Relaxed structures from a DFT study of these cases:
- an S vacancy with added 2 F near the interface of amorphous SiO2 on monolayer MoS2
- an S vacancy near the interface of amorphous SiO2 on monolayer MoS2

They can include metastable forms and reference structures, such as a clean host or a free molecule. Learned potentials proposed many of the starting structures, and made any amorphous part.

A periodic cell (F2H8Mo16O86S31Si41), relaxed in HSE06+D3(BJ):
184
Lattice="12.6898 0 0 0 10.9897 0 0 0 22.2049" pbc="T T T"
S 9.419 2.645 1.689
S 3.066 2.652 1.702
S 6.24 2.664 1.714
S 12.592 2.68 1.674
S 1.466 5.442 1.701
S 4.647 5.417 1.716
S 7.834 5.408 1.697
S 11.035 5.435 1.686
S 3.08 8.172 1.738
S 6.233 8.166 1.713
S 9.419 8.179 1.697
S 12.599 8.187 1.705
S 1.51 10.939 1.7
S 4.652 10.91 1.722
S 7.814 10.914 1.711
S 10.98 10.936 1.683
Mo 1.478 1.766 3.22
Mo 7.835 1.756 3.249
Mo 11.007 1.763 3.207
Mo 3.046 4.493 3.239
Mo 6.243 4.495 3.244
Mo 9.446 4.491 3.218
Mo 12.588 4.509 3.213
Mo 7.841 7.247 3.227
Mo 11.006 7.261 3.233
Mo 9.412 10.001 3.236
Mo 12.586 10.037 3.227
Mo 4.652 1.756 3.254
Mo 4.654 7.246 3.261
Mo 1.482 7.261 3.259
Mo 3.065 10.009 3.265
Mo 6.239 9.997 3.257
F 12.59 2.698 4.409
S 10.991 10.942 4.745
S 3.039 2.667 4.777
S 6.247 2.671 4.789
S 9.456 2.669 4.767
S 1.456 5.405 4.778
S 4.644 5.4 4.784
S 7.855 5.409 4.763
S 11.018 5.413 4.756
S 6.263 8.149 4.774
S 3.066 8.171 4.804
S 9.416 8.164 4.77
S 12.579 8.205 4.773
S 4.655 10.922 4.798
S 7.832 10.915 4.786
S 1.462 10.955 4.779
O 12.094 1.602 6.855
H 12.237 0.614 7.06
F 12.431 10.228 7.288
H 5.434 8.491 7.426
O 5.451 9.446 7.475
H 11.42 9.56 7.519
O 11.928 4.089 7.59
O 12.043 6.688 7.628
H 11.481 7.495 7.682
O 10.565 8.878 7.659
O 1.591 2.844 7.818
Si 12.636 2.675 7.891
O 8.074 9.817 7.928
Si 6.571 10.104 8.448
O 6.187 0.682 8.527
Si 11.789 5.4 8.536
Si 9.335 9.055 8.648
O 4.032 2.211 8.755
Si 2.477 2.417 9.11
O 10.291 5.395 9.18
O 8.831 7.597 9.152
Si 5.475 1.836 9.396
O 6.449 3.112 9.385
O 7.582 5.368 9.423
O 12.326 2.263 9.454
O 1.868 0.991 9.652
O 0.248 5.24 9.677
Si 8.971 6.127 9.758
O 6.508 9.464 9.925
O 9.692 9.895 9.978
Si 6.483 4.494 10.209
O 5.004 5.126 10.168
Si 0.381 1.117 10.318
O 2.249 3.548 10.266
O 2.627 6.13 10.347
O 12.134 10.796 10.376
Si 1.528 4.963 10.595
O 4.755 7.639 10.573
Si 4.116 6.22 10.942
Si 10.621 10.736 10.949
O 5.304 1.477 10.962
Si 5.486 8.967 11.049
O 10.033 1.265 11.063
O 4.347 10.085 11.301
O 9.036 6.048 11.379
O 6.785 4.364 11.801
O 0.688 1.539 11.863
O 11.487 5.994 11.94
Si 4.644 0.497 12.052
O 10.102 3.669 12.16
O 1.143 5.078 12.187
Si 9.548 2.159 12.316
Si 10.09 5.289 12.323
O 7.927 2.171 12.378
O 6.363 8.754 12.397
O 1.649 10.127 12.421
O 10.587 10.092 12.447
O 3.283 1.167 12.59
O 4.093 6.019 12.559
O 0.723 7.675 12.666
Si 1.74 0.723 12.771
Si 0.131 6.181 12.818
Si 7.009 3.334 13.01
O 5.692 0.139 13.239
Si 1.6 8.822 13.362
Si 6.675 9.873 13.531
O 8.203 10.351 13.536
O 3.106 8.246 13.594
O 10.003 1.334 13.655
O 5.619 2.823 13.668
Si 9.768 10.708 13.709
O 9.839 5.603 13.88
Si 3.701 6.777 13.928
O 1.318 0.936 14.31
O 7.818 3.977 14.268
O 12.371 6.034 14.376
O 2.541 6.013 14.789
O 5.043 6.899 14.839
O 0.991 9.332 14.789
Si 10.878 6.076 15.011
O 6.357 9.215 14.963
O 10.307 10.099 15.09
Si 5.038 2.904 15.178
O 3.764 3.854 15.177
O 10.285 7.502 15.477
Si 1.224 10.791 15.455
O 4.601 1.455 15.724
Si 5.693 8.012 15.802
Si 7.726 3.757 15.866
Si 2.736 4.849 15.896
O 6.154 3.532 16.183
Si 10.18 8.936 16.191
O 8.541 2.423 16.325
O 10.912 5.068 16.275
O 2.621 10.769 16.258
O 0.063 0.246 16.444
O 1.45 3.968 16.386
O 8.351 4.98 16.734
O 4.536 8.653 16.737
O 6.839 7.438 16.815
Si 3.633 0.868 16.87
O 8.782 9.164 17.011
O 11.44 8.969 17.189
O 3.353 5.502 17.252
O 10.566 1.175 17.455
Si 9.82 4.958 17.459
O 2.814 2.054 17.592
Si 9.32 2.146 17.725
Si 12.111 0.882 17.765
Si 1.56 3.073 17.757
Si 7.59 8.443 17.863
O 4.536 0.084 17.951
O 0.228 2.243 18.124
Si 4.756 9.48 18.11
O 9.912 3.563 18.265
O 10.115 6.162 18.472
O 6.36 9.348 18.473
H 7.719 0.857 18.641
O 0.889 8.579 18.725
Si 12.064 9.151 18.659
Si 3.033 5.304 18.839
O 8.324 1.567 18.858
O 1.937 4.098 18.954
O 12.162 10.754 18.953
O 3.629 8.936 19.137
O 8.336 7.847 19.168
H 4.989 4.331 19.272
O 2.411 6.629 19.489
O 4.396 4.981 19.648
Si 9.806 7.284 19.59
Si 2.235 8.228 19.582
O 11.024 8.369 19.647
O 9.733 6.676 21.083
O 2.002 8.716 21.108
H 8.96 6.163 21.319
H 1.196 8.437 21.545

A periodic cell (H8Mo16O86S32Si41), relaxed in r2SCAN+rVV10:
183
Lattice="12.6898 0 0 0 10.9897 0 0 0 22.2049" pbc="T T T"
S 0.355 2.718 1.476
S 3.523 2.717 1.476
S 6.697 2.714 1.478
S 9.868 2.711 1.474
S 1.942 5.465 1.483
S 5.108 5.461 1.488
S 8.277 5.456 1.489
S 11.46 5.46 1.481
S 0.348 8.197 1.497
S 3.541 8.198 1.502
S 6.693 8.205 1.49
S 9.867 8.216 1.49
S 11.451 10.949 1.478
S 1.944 10.954 1.478
S 5.108 10.951 1.478
S 8.278 10.952 1.482
Mo 1.943 1.795 3.033
Mo 5.109 1.798 3.03
Mo 8.283 1.796 3.035
Mo 11.454 1.799 3.027
Mo 3.523 4.543 3.042
Mo 6.693 4.54 3.042
Mo 9.875 4.541 3.034
Mo 0.352 4.551 3.038
Mo 1.945 7.289 3.049
Mo 8.288 7.291 3.04
Mo 11.448 7.288 3.043
Mo 0.359 10.039 3.032
Mo 3.526 10.038 3.042
Mo 6.693 10.043 3.042
Mo 9.86 10.036 3.043
Mo 5.112 7.285 3.054
S 0.357 2.718 4.578
S 3.525 2.708 4.594
S 6.694 2.707 4.594
S 9.871 2.712 4.591
S 5.109 5.45 4.606
S 1.937 5.458 4.604
S 8.287 5.454 4.594
S 11.451 5.457 4.594
S 0.35 8.208 4.597
S 3.526 8.21 4.61
S 6.705 8.204 4.593
S 9.865 8.203 4.603
S 11.455 10.945 4.573
S 1.938 10.957 4.596
S 5.106 10.968 4.589
S 8.276 10.96 4.599
H 12.023 1.204 6.416
H 5.909 8.736 6.877
O 5.664 9.546 7.336
O 12.042 1.275 7.377
O 12.069 6.584 7.635
O 11.951 3.97 7.669
H 11.25 9.9 7.716
H 11.649 7.451 7.754
O 10.764 9.075 7.841
O 1.61 2.721 7.91
O 8.231 9.898 8.029
Si 12.667 2.59 8.089
Si 6.675 10.118 8.456
Si 11.822 5.315 8.585
O 6.279 0.678 8.676
Si 9.431 9.109 8.784
O 4.095 2.166 8.85
O 9.037 7.578 9.082
Si 2.54 2.362 9.204
O 10.329 5.308 9.237
O 6.507 3.156 9.426
Si 5.558 1.859 9.495
O 7.604 5.445 9.471
O 12.405 2.306 9.68
O 0.292 5.19 9.719
O 1.929 0.952 9.795
Si 9.039 6.125 9.776
O 6.548 9.332 9.861
O 5.04 5.141 10.249
O 9.748 9.83 10.187
O 2.31 3.521 10.331
Si 6.53 4.533 10.266
O 2.645 6.112 10.432
O 12.199 10.783 10.438
Si 0.455 1.108 10.484
Si 1.565 4.926 10.664
O 4.724 7.66 10.692
Si 4.134 6.216 11.035
O 5.413 1.565 11.082
Si 5.547 8.967 11.059
Si 10.71 10.731 11.088
O 10.114 1.257 11.153
O 4.474 10.156 11.295
O 9.102 6.107 11.397
O 6.867 4.386 11.854
O 0.747 1.504 12.031
O 11.549 6.027 11.98
Si 4.754 0.529 12.127
O 10.138 3.698 12.186
O 1.169 5.028 12.255
O 7.976 2.162 12.408
Si 9.601 2.181 12.384
Si 10.139 5.325 12.351
O 6.466 8.773 12.386
O 1.749 10.108 12.517
O 10.752 10.135 12.6
O 3.375 1.172 12.662
O 4.124 5.985 12.652
O 0.841 7.644 12.744
Si 1.85 0.699 12.898
Si 0.191 6.169 12.883
Si 7.054 3.325 13.052
O 5.781 0.12 13.32
Si 1.698 8.8 13.462
O 8.309 10.365 13.537
Si 6.787 9.855 13.556
O 10.057 1.385 13.744
O 5.652 2.814 13.695
O 3.218 8.253 13.69
Si 9.855 10.751 13.818
O 9.86 5.641 13.902
Si 3.779 6.765 14.027
O 7.875 3.932 14.324
O 1.476 0.905 14.448
O 12.405 6.029 14.432
O 2.597 6.04 14.899
O 5.14 6.865 14.919
O 1.067 9.304 14.886
O 6.53 9.143 14.975
Si 10.901 6.082 15.051
Si 5.06 2.873 15.21
O 3.823 3.878 15.228
O 10.343 10.143 15.215
O 10.325 7.518 15.521
Si 1.282 10.757 15.584
O 4.555 1.424 15.714
Si 7.769 3.698 15.925
Si 5.814 7.996 15.857
Si 2.802 4.855 15.991
O 6.198 3.435 16.23
O 10.919 5.035 16.281
Si 10.241 8.937 16.28
O 8.616 2.386 16.397
O 0.062 0.246 16.486
O 1.51 3.973 16.468
O 2.629 10.731 16.474
O 4.66 8.712 16.74
O 8.362 4.945 16.785
O 6.926 7.425 16.91
Si 3.679 0.871 16.955
O 8.861 9.159 17.126
O 11.526 8.944 17.243
O 3.436 5.484 17.353
Si 9.845 4.953 17.489
O 10.609 1.15 17.603
O 2.901 2.086 17.682
Si 9.369 2.144 17.826
Si 1.618 3.078 17.844
Si 12.168 0.862 17.852
O 4.66 0.123 17.995
Si 7.667 8.429 17.973
Si 4.854 9.509 18.142
O 0.295 2.223 18.194
O 9.963 3.577 18.329
O 10.157 6.208 18.431
O 6.44 9.353 18.554
O 0.974 8.522 18.734
Si 12.155 9.114 18.717
H 7.77 0.865 18.774
Si 3.107 5.287 18.946
O 8.345 1.613 18.957
O 1.973 4.109 19.043
O 12.27 10.717 19.021
O 3.707 8.948 19.131
O 8.401 7.837 19.289
H 4.957 4.152 19.494
O 2.534 6.636 19.594
Si 9.887 7.254 19.636
Si 2.327 8.237 19.613
O 11.107 8.34 19.705
O 4.45 4.919 19.769
O 9.88 6.546 21.081
O 2.092 8.816 21.102
H 9.111 6.038 21.357
H 1.32 8.517 21.598

A periodic cell (FH8Mo16O86S32Si41, charge -4, net moment 1 μB), relaxed in r2SCAN+rVV10:
184
Lattice="12.6898 0 0 0 10.9897 0 0 0 22.2049" pbc="T T T"
S 0.771 0.178 1.162
S 3.971 0.184 1.184
S 7.123 0.221 1.23
S 10.298 0.226 1.225
S 2.382 2.985 1.219
S 5.537 2.971 1.227
S 8.712 2.984 1.224
S 11.85 3.004 1.174
S 3.944 5.685 1.239
S 7.138 5.725 1.249
S 0.76 5.751 1.204
S 11.868 8.45 1.249
S 5.55 8.453 1.227
S 8.721 8.467 1.243
S 10.318 5.726 1.272
S 2.37 8.442 1.268
Mo 0.744 2.021 2.647
Mo 3.958 1.957 2.736
Mo 7.134 2.056 2.776
Mo 10.305 2.069 2.767
Mo 5.58 4.81 2.797
Mo 8.72 4.81 2.803
Mo 11.905 4.817 2.796
Mo 2.272 4.851 2.767
Mo 0.759 7.531 2.809
Mo 3.97 7.536 2.783
Mo 7.135 7.55 2.797
Mo 10.297 7.555 2.815
Mo 2.374 10.305 2.772
Mo 5.521 10.281 2.782
Mo 8.713 10.3 2.783
Mo 11.893 10.295 2.768
F 2.659 3.15 4.094
S 7.116 0.224 4.334
S 10.309 0.232 4.315
S 0.808 0.289 4.298
S 5.509 2.942 4.301
S 8.726 2.966 4.343
S 11.96 2.956 4.298
S 3.93 5.687 4.309
S 2.376 8.467 4.336
S 5.538 8.457 4.346
S 3.92 0.22 4.35
S 0.764 5.706 4.401
S 7.141 5.725 4.368
S 10.31 5.713 4.366
S 8.706 8.481 4.356
S 11.887 8.487 4.366
H 11.063 0.775 6.835
H 4.044 10.23 7.04
O 10.822 1.68 7.053
O 5.035 10.106 7.063
H 12.008 6.806 7.305
S 1.976 10.351 7.39
H 10.169 8.166 7.617
O 9.498 8.871 7.593
O 11.427 4.097 7.738
O 0.682 2.183 7.804
O 11.251 6.722 7.895
Si 11.799 2.527 8.028
O 7.239 9.849 8.441
Si 1.711 1.052 8.483
Si 5.657 10.149 8.531
Si 11.105 5.323 8.735
O 3.128 1.86 8.823
Si 8.517 8.972 8.863
O 5.463 0.605 9.257
O 9.566 5.331 9.279
O 8.019 7.491 9.341
O 4.99 9.012 9.504
O 11.41 2.293 9.586
O 5.244 3.221 9.556
O 6.918 5.083 9.552
Si 4.471 1.807 9.678
Si 8.212 5.996 9.866
O 1.054 0.757 9.955
O 12.126 5.316 9.982
O 9.243 9.649 10.132
Si 5.665 4.513 10.399
O 1.943 5.416 10.524
O 4.518 5.634 10.458
O 11.448 0.095 10.622
Si 12.473 1.539 10.621
O 0.711 3.082 10.759
Si 0.575 4.63 10.919
Si 4.255 8.918 10.918
O 3.173 7.73 10.981
Si 9.991 10.72 11.069
O 9.032 1.076 11.176
Si 3.188 6.137 11.203
O 4.262 1.707 11.302
O 3.424 10.253 11.271
O 8.205 5.946 11.497
O 5.907 4.238 12.006
O 10.606 5.784 12.148
O 5.41 8.727 12.081
Si 3.74 0.513 12.241
O 12.498 1.499 12.304
O 9.113 3.504 12.284
Si 8.561 1.978 12.414
O 6.934 1.979 12.492
O 0.316 5.08 12.505
Si 9.175 5.12 12.465
O 9.936 10.046 12.59
O 0.784 10.035 12.732
O 3.162 5.863 12.823
O 12.424 7.635 12.902
O 2.425 1.038 12.998
Si 11.902 6.111 13.043
Si 0.863 0.632 13.1
Si 6.049 3.143 13.173
Si 5.846 9.663 13.332
O 7.394 10.106 13.3
O 4.859 10.957 13.314
Si 0.662 8.725 13.635
Si 8.904 10.543 13.724
O 9.012 1.188 13.78
O 4.649 2.668 13.868
O 2.145 8.088 13.879
O 8.863 5.458 14.008
Si 2.747 6.617 14.187
O 6.904 3.686 14.465
O 11.399 5.988 14.593
O 0.489 0.812 14.668
O 5.692 8.809 14.699
O 1.605 5.885 15.108
O 4.105 6.725 15.079
O 0.047 9.206 15.081
Si 9.883 5.94 15.156
O 9.287 9.93 15.162
Si 4.055 2.708 15.38
O 2.831 3.729 15.442
O 9.244 7.341 15.653
Si 4.909 7.927 15.789
Si 0.243 10.664 15.768
O 3.53 1.271 15.904
Si 6.778 3.503 16.068
Si 1.819 4.713 16.208
O 9.92 4.837 16.34
Si 9.183 8.815 16.311
O 5.211 3.258 16.381
O 11.668 0.169 16.611
O 7.615 2.216 16.62
O 3.863 8.895 16.562
O 0.507 3.851 16.677
O 1.544 10.639 16.732
O 7.368 4.784 16.881
O 5.951 7.357 16.91
Si 2.644 0.756 17.16
O 7.815 9.11 17.152
O 10.451 8.878 17.29
Si 8.859 4.822 17.56
O 2.44 5.329 17.583
O 9.593 1.021 17.89
O 1.908 1.993 17.883
Si 11.162 0.723 18.032
Si 6.664 8.341 18.016
Si 8.368 2.042 18.053
Si 0.612 2.957 18.056
Si 3.88 9.386 18.113
O 3.602 10.977 18.203
O 11.99 2.076 18.384
O 9.197 6.146 18.38
O 9.004 3.491 18.462
O 12.63 8.319 18.599
O 5.414 9.184 18.635
Si 11.139 8.948 18.749
O 2.712 8.571 18.865
O 7.275 1.52 19.114
O 11.315 10.528 19.133
Si 2.067 5.168 19.176
O 0.931 3.989 19.257
O 7.421 7.734 19.303
Si 1.284 8.114 19.515
Si 8.882 7.095 19.654
O 10.109 8.174 19.744
O 1.416 6.521 19.756
O 3.429 4.786 19.94
H 7.461 1.485 20.056
O 0.963 8.984 20.815
H 3.491 4.883 20.9
O 8.809 6.158 20.93
H 8.127 6.184 21.623
H 1.523 8.909 21.61

A periodic cell (FH8Mo16O86S32Si41, charge +1), relaxed in r2SCAN+rVV10:
184
Lattice="12.6898 0 0 0 10.9897 0 0 0 22.2049" pbc="T T T"
S 7.258 0.012 1.541
S 10.431 0.006 1.534
S 12.019 2.746 1.529
S 2.514 2.753 1.54
S 5.68 2.76 1.55
S 8.848 2.754 1.541
S 4.109 5.511 1.549
S 7.258 5.496 1.549
S 10.422 5.51 1.53
S 5.678 8.255 1.549
S 8.85 8.259 1.538
S 12.008 8.265 1.542
S 0.923 0.014 1.554
S 4.096 0.014 1.551
S 0.925 5.517 1.571
S 2.531 8.27 1.573
Mo 0.922 1.85 3.102
Mo 4.095 1.842 3.105
Mo 7.267 1.84 3.103
Mo 10.435 1.833 3.096
Mo 2.555 4.567 3.11
Mo 5.684 4.59 3.113
Mo 8.849 4.588 3.099
Mo 11.975 4.57 3.092
Mo 4.103 7.337 3.119
Mo 7.271 7.335 3.093
Mo 10.432 7.338 3.099
Mo 0.916 7.398 3.11
Mo 2.518 10.102 3.122
Mo 5.681 10.089 3.109
Mo 8.844 10.082 3.095
Mo 12.012 10.089 3.102
S 0.911 5.509 4.464
S 10.416 0.002 4.643
S 12.012 2.749 4.643
S 0.91 0.024 4.667
S 4.105 0.026 4.669
S 7.267 0.011 4.664
S 2.513 2.74 4.671
S 5.687 2.753 4.668
S 8.853 2.752 4.66
S 4.117 5.507 4.679
S 7.273 5.508 4.661
S 10.412 5.51 4.658
S 2.522 8.277 4.678
S 5.7 8.252 4.659
S 8.843 8.251 4.654
S 11.997 8.275 4.67
F 0.903 5.514 6.07
O 11.101 1.415 7.119
H 4.54 8.521 7.298
O 4.539 9.478 7.388
H 10.726 0.623 7.519
O 10.954 4.011 7.668
H 10.168 8.328 7.697
O 9.622 9.133 7.701
O 11.061 6.698 7.85
H 11.987 6.945 7.759
O 0.604 2.767 7.915
O 7.135 9.857 7.981
Si 11.662 2.608 8.058
Si 5.601 10.087 8.459
O 5.224 0.658 8.617
Si 10.811 5.292 8.665
Si 8.361 9.083 8.72
O 3.064 2.156 8.837
O 7.957 7.564 9.098
Si 1.516 2.347 9.208
O 9.295 5.324 9.204
O 5.484 3.118 9.421
Si 4.527 1.827 9.479
O 6.582 5.403 9.474
O 11.356 2.27 9.627
O 0.879 0.928 9.744
O 11.974 5.141 9.771
Si 7.996 6.116 9.789
O 5.511 9.331 9.878
O 8.7 9.83 10.105
O 4.016 5.103 10.239
Si 5.507 4.491 10.27
O 1.286 3.469 10.372
O 1.625 6.066 10.434
O 11.151 10.761 10.387
Si 12.102 1.079 10.453
O 3.701 7.625 10.647
Si 0.562 4.878 10.723
Si 3.122 6.185 11.03
Si 9.657 10.702 11.037
O 9.074 1.234 11.122
O 4.38 1.506 11.056
Si 4.502 8.935 11.065
O 3.415 10.11 11.296
O 8.092 6.072 11.403
O 5.84 4.351 11.855
O 12.398 1.475 11.995
O 10.537 5.965 11.996
Si 3.71 0.49 12.117
O 9.106 3.659 12.178
O 0.164 4.995 12.302
O 6.943 2.127 12.407
Si 8.567 2.14 12.37
Si 9.117 5.281 12.367
O 5.411 8.727 12.392
O 0.699 10.079 12.497
O 9.697 10.087 12.541
O 2.33 1.145 12.634
O 3.112 5.972 12.643
O 12.495 7.611 12.747
Si 0.805 0.67 12.877
Si 11.857 6.135 12.915
Si 6.026 3.291 13.056
O 4.74 0.087 13.305
Si 0.661 8.777 13.454
O 7.272 10.325 13.511
Si 5.748 9.823 13.55
O 9.035 1.331 13.716
O 4.619 2.782 13.689
O 2.185 8.235 13.67
Si 8.823 10.697 13.782
O 8.839 5.594 13.917
Si 2.75 6.75 14.019
O 6.842 3.904 14.325
O 0.429 0.882 14.424
O 11.376 6.001 14.46
O 1.563 6.022 14.877
O 4.106 6.847 14.914
O 0.033 9.283 14.876
O 5.499 9.124 14.974
Si 9.869 6.042 15.075
Si 4.021 2.852 15.201
O 2.782 3.855 15.206
O 9.324 10.084 15.172
O 9.287 7.474 15.543
Si 0.241 10.74 15.568
O 3.519 1.404 15.708
Si 6.728 3.675 15.928
Si 4.78 7.977 15.853
Si 1.763 4.834 15.969
O 5.153 3.423 16.224
O 9.885 4.998 16.309
Si 9.214 8.909 16.271
O 7.564 2.356 16.397
O 0.469 3.957 16.448
O 11.711 0.23 16.47
O 1.587 10.717 16.459
O 3.622 8.696 16.731
O 7.325 4.918 16.792
Si 2.635 0.855 16.946
O 5.891 7.408 16.908
O 7.832 9.148 17.11
O 10.495 8.927 17.242
O 2.399 5.466 17.33
Si 8.801 4.914 17.509
O 9.566 1.122 17.588
O 1.856 2.071 17.67
Si 11.127 0.845 17.836
Si 8.319 2.104 17.822
Si 0.573 3.064 17.825
O 3.609 0.106 17.994
Si 6.637 8.422 17.956
Si 3.823 9.494 18.128
O 11.939 2.211 18.178
O 8.902 3.534 18.346
O 9.113 6.156 18.472
O 5.412 9.351 18.538
H 6.707 0.821 18.735
O 12.627 8.507 18.748
Si 11.117 9.103 18.72
O 7.299 1.548 18.948
Si 2.072 5.266 18.92
O 0.929 4.099 19.024
O 11.237 10.707 19.012
O 2.693 8.916 19.133
O 7.366 7.829 19.276
H 3.971 4.184 19.374
O 1.516 6.615 19.588
Si 8.848 7.245 19.636
Si 1.294 8.212 19.597
O 3.419 4.882 19.736
O 10.062 8.332 19.703
O 8.813 6.572 21.108
O 0.962 8.769 21.086
H 8.106 5.942 21.275
H 1.73 8.964 21.63

A periodic cell (FH8Mo16O86S32Si41, charge +4, net moment 1 μB), relaxed in r2SCAN+rVV10:
184
Lattice="12.6898 0 0 0 10.9897 0 0 0 22.2049" pbc="T T T"
S 0.958 0.003 1.597
S 2.552 2.736 1.58
S 5.71 2.739 1.607
S 8.877 2.734 1.595
S 12.05 2.731 1.566
S 0.961 5.502 1.631
S 4.144 5.494 1.593
S 7.287 5.475 1.602
S 10.446 5.489 1.57
S 5.704 8.237 1.602
S 8.877 8.234 1.589
S 2.557 8.259 1.596
S 12.046 8.254 1.579
S 4.127 10.988 1.597
S 7.286 10.982 1.603
S 10.463 10.981 1.578
Mo 0.952 1.845 3.136
Mo 10.47 1.816 3.136
Mo 2.594 4.545 3.144
Mo 11.997 4.549 3.123
Mo 8.877 4.567 3.145
Mo 7.299 7.313 3.14
Mo 10.467 7.316 3.131
Mo 0.95 7.397 3.138
Mo 8.878 10.062 3.14
Mo 12.046 10.078 3.138
Mo 4.122 1.825 3.151
Mo 7.3 1.819 3.155
Mo 5.71 4.569 3.159
Mo 4.12 7.324 3.157
Mo 2.547 10.081 3.155
Mo 5.702 10.07 3.157
S 0.945 5.496 4.499
S 0.943 0.018 4.692
S 4.125 0.006 4.706
S 2.54 2.731 4.71
S 5.713 2.734 4.706
S 8.893 2.732 4.697
S 12.046 2.739 4.672
S 4.139 5.489 4.716
S 7.301 5.482 4.701
S 10.451 5.489 4.692
S 5.716 8.233 4.691
S 8.885 8.225 4.677
S 2.543 8.263 4.713
S 12.037 8.258 4.698
S 7.3 10.977 4.697
S 10.46 10.979 4.673
F 0.941 5.497 6.081
O 11.082 1.451 7.082
O 4.496 9.415 7.352
H 10.712 0.676 7.522
O 10.966 4.042 7.637
H 4.157 8.554 7.615
O 9.546 9.054 7.587
H 10.127 8.274 7.662
O 0.606 2.769 7.878
O 11.121 6.72 7.877
O 7.081 9.807 7.897
Si 11.665 2.636 8.043
H 11.984 7.087 8.101
Si 5.562 10.056 8.422
O 5.217 0.637 8.562
Si 10.82 5.303 8.672
Si 8.315 9.057 8.657
O 3.061 2.133 8.798
O 7.936 7.554 9.103
Si 1.515 2.332 9.181
O 9.295 5.326 9.181
Si 4.524 1.804 9.442
O 5.481 3.096 9.381
O 6.589 5.376 9.46
O 11.35 2.271 9.596
O 0.864 0.913 9.693
O 11.974 5.12 9.775
Si 7.994 6.103 9.788
O 5.477 9.303 9.836
O 8.684 9.872 9.991
Si 5.51 4.463 10.243
O 4.023 5.078 10.24
O 1.284 3.443 10.35
O 11.131 10.764 10.334
Si 12.096 1.07 10.419
O 1.629 6.037 10.425
O 3.692 7.603 10.625
Si 0.568 4.85 10.723
O 4.387 1.483 11.021
Si 3.123 6.162 11.028
Si 4.489 8.913 11.049
Si 9.632 10.702 10.97
O 9.049 1.235 11.089
O 3.408 10.094 11.273
O 8.099 6.05 11.401
O 5.862 4.295 11.825
O 12.394 1.454 11.961
O 10.548 5.946 12.002
Si 3.703 0.475 12.089
O 9.108 3.643 12.181
O 0.171 4.965 12.301
Si 8.578 2.127 12.354
Si 9.127 5.268 12.368
O 5.409 8.718 12.368
O 6.949 2.108 12.465
O 0.7 10.061 12.477
O 9.656 10.059 12.463
O 2.327 1.137 12.605
O 3.12 5.952 12.639
O 12.508 7.585 12.744
Si 0.801 0.652 12.849
Si 11.873 6.111 12.92
Si 6.012 3.29 13.072
O 4.742 0.086 13.279
Si 0.674 8.76 13.438
Si 5.73 9.806 13.536
O 7.261 10.296 13.511
O 9.031 1.286 13.691
O 4.608 2.791 13.706
O 2.201 8.224 13.652
Si 8.819 10.641 13.739
O 8.855 5.565 13.927
Si 2.756 6.739 14.011
O 6.832 3.924 14.33
O 0.427 0.872 14.398
O 11.394 5.967 14.465
O 1.564 6.018 14.873
O 4.107 6.824 14.915
O 0.046 9.269 14.86
O 5.464 9.122 14.961
Si 9.895 6.004 15.087
O 9.359 10.026 15.114
Si 4.022 2.856 15.224
O 2.79 3.863 15.266
Si 0.252 10.727 15.542
O 9.302 7.429 15.569
O 3.537 1.407 15.739
Si 4.773 7.961 15.847
Si 6.735 3.689 15.934
Si 1.753 4.858 15.99
O 5.164 3.429 16.241
O 9.904 4.967 16.328
Si 9.226 8.888 16.25
O 7.556 2.345 16.381
O 1.596 10.717 16.436
O 11.725 0.209 16.46
O 0.468 3.96 16.461
O 3.62 8.67 16.742
O 7.346 4.911 16.81
O 5.905 7.405 16.89
Si 2.633 0.847 16.96
O 7.843 9.153 17.078
O 10.507 8.914 17.231
O 2.357 5.51 17.36
Si 8.823 4.886 17.529
O 9.567 1.09 17.551
O 1.844 2.058 17.684
Si 11.134 0.836 17.813
Si 8.322 2.072 17.8
Si 0.566 3.057 17.831
Si 6.652 8.423 17.931
O 3.592 0.085 18.013
Si 3.829 9.473 18.132
O 11.927 2.205 18.174
O 8.9 3.492 18.35
O 9.143 6.1 18.526
O 5.425 9.344 18.528
H 6.708 0.762 18.677
Si 11.13 9.092 18.705
O 12.659 8.541 18.761
O 7.297 1.488 18.909
Si 2.044 5.27 18.945
O 0.911 4.091 19.04
O 11.232 10.702 19.003
O 2.698 8.895 19.148
O 7.4 7.83 19.244
H 4.028 4.314 19.294
Si 8.867 7.241 19.633
Si 1.309 8.197 19.628
O 1.478 6.597 19.669
O 10.089 8.32 19.705
O 3.394 4.872 19.752
O 8.796 6.598 21.133
H 8.217 5.831 21.185
O 1.037 8.697 21.169
H 0.972 9.654 21.249
